Hexagonal Mg3AgGa2Al3 from first principles

This crystal was built from Mg3PdGa2Al3 (P-62m; itself a constructed crystal) by replacing Pd by Ag.

Structure relaxed by r2SCAN in a DFT program. Relaxed separately: the hybrid HSE06 and PBEsol.

Computing times, on virtual CPUs of a shared AMD EPYC server
Method | k-points | One run
r2SCAN | 5×5×9 | 48 s on 1 CPU
PBEsol | 5×5×9 | 27 s on 1 CPU
r2SCAN+SOC | 5×5×9 | 2.5 min on 6 CPUs
HSE06 | 5×5×9 | 88 s on 4 CPUs
One run is the wall time to compute the 9-atom cell from scratch, at fixed geometry with those k-points, plus any analysis of its bands, orbitals and charges, which differs between methods.

The resistivity is only the part that phonons cause in a perfect, ordered crystal, by the Boltzmann equation with harmonic phonons and no thermal expansion. In tests, half of 74 compounds measured 1.1 to 2 times r2SCAN's value, or 1.2 to 2.1 times PBEsol's, in part from their defects. A quarter measured more, carbides often several times as much, and a few about a third less than was computed. The mean over directions is the inverse of the mean conductivity, and is near a polycrystal's value. HSE06 tends to make a metal's bands too wide and its moments too large, so a GGA is often nearer to measurement.

The crystal is hexagonal (P-62m). Its primitive cell in JSON:
{"lattice_angstrom": [[6.7803, 0.0, 0.0], [-3.3901, 5.8719, 0.0], [0.0, 0.0, 4.1282]], "species": ["Mg", "Mg", "Mg", "Al", "Al", "Al", "Ga", "Ga", "Ag"], "fractional": [[0.0, 0.5868, 0.0], [0.5868, 0.0, 0.0], [0.4132, 0.4132, 0.0], [0.0, 0.2481, 0.5], [0.2481, 0.0, 0.5], [0.7519, 0.7519, 0.5], [0.6667, 0.3333, 0.5], [0.3333, 0.6667, 0.5], [0.0, 0.0, 0.0]]}

At 0 K, r2SCAN finds no imaginary vibration in a supercell of 108 atoms.

Property | r2SCAN | HSE06 | PBEsol
Formation energy (eV/atom) | −0.131 | −0.125 | −0.144
Volume per atom (Å³) | 18.26 | 18.57 | 18.20
Resistivity from phonons at 300 K (mean over directions), in μΩ cm | 10.4 | n/a | 10.1
Bulk modulus (GPa) | n/a | 67 | 69

It has no band gap in r2SCAN. It has none in HSE06 either.